Relaxed crystal structures

Li2HfWN4 (Pmn21), relaxed in r2SCAN:
{"group": "Pmn2_1", "cell": {"a": 6.843, "b": 6.417, "c": 4.336}, "sites": [["Li", "4b", 0.2562, 0.3525, 0.985], ["Hf", "2a", 0.5, 0.8359, 0.9855], ["W", "2a", 0, 0.8196, 1.0258], ["N", "4b", 0.238, 0.6766, 0.9702], ["N", "2a", 0, 0.1157, 0.975], ["N", "2a", 0.5, 0.1619, 0.9554]]}

Li2SnWN4 (Pmn21), relaxed in r2SCAN:
{"group": "Pmn2_1", "cell": {"a": 6.605, "b": 5.829, "c": 5.309}, "sites": [["Li", "4b", 0.2508, 0.3333, 0.985], ["Sn", "2a", 0.5, 0.828, 0.9886], ["W", "2a", 0, 0.829, 0.9913], ["N", "4b", 0.2347, 0.6749, 0.8823], ["N", "2a", 0, 0.1292, 0.8755], ["N", "2a", 0.5, 0.1547, 0.8387]]}

LiMgScWN4 (Pc), relaxed in r2SCAN:
{"group": "Pn", "cell": {"a": 6.998, "b": 6.253, "c": 4.449, "beta": 89.92}, "sites": [["Li", "2a", 0.25, 0.3356, 0.985], ["Mg", "2a", 0.7525, 0.3446, 0.9843], ["Sc", "2a", 0.5026, 0.8342, 0.9845], ["W", "2a", -0.0041, 0.8244, 1.026], ["N", "2a", 0.2312, 0.6793, 0.9652], ["N", "2a", 0.7676, 0.674, 0.9632], ["N", "2a", 0.9896, 0.1262, 0.9705], ["N", "2a", 0.5014, 0.1668, 0.9435]]}

Mg2AlTaN4 (Pmn21), relaxed in r2SCAN:
{"group": "Pmn2_1", "cell": {"a": 6.572, "b": 5.822, "c": 5.156}, "sites": [["Mg", "4b", 0.2498, 0.3332, 0.988], ["Al", "2a", 0.5, 0.8327, 0.9965], ["Ta", "2a", 0, 0.8414, 0.9946], ["N", "4b", 0.2534, 0.6827, 0.899], ["N", "2a", 0, 0.1508, 0.8628], ["N", "2a", 0.5, 0.1388, 0.8686]]}

Mg2AlTaN4 (Pc), relaxed in r2SCAN:
{"group": "Pn", "cell": {"a": 6.706, "b": 5.72, "c": 5.167, "beta": 90.07}, "sites": [["Al", "2a", 0.25, 0.329, 0], ["Mg", "2a", 0.7538, 0.3387, 0.9915], ["Mg", "2a", 0.4997, 0.8299, 0.9918], ["Ta", "2a", 0.0023, 0.8285, -0.0012], ["N", "2a", 0.2379, 0.6476, 0.9023], ["N", "2a", 0.7641, 0.6827, 0.8649], ["N", "2a", 0.0199, 0.158, 0.9012], ["N", "2a", 0.484, 0.183, 0.8729]]}

BN (F-43m), relaxed in LDA:
{"group": "F-43m", "cell": {"a": 3.581}, "sites": [["B", "4a", 0, 0, 0], ["N", "4c", 0.25, 0.25, 0.25]]}
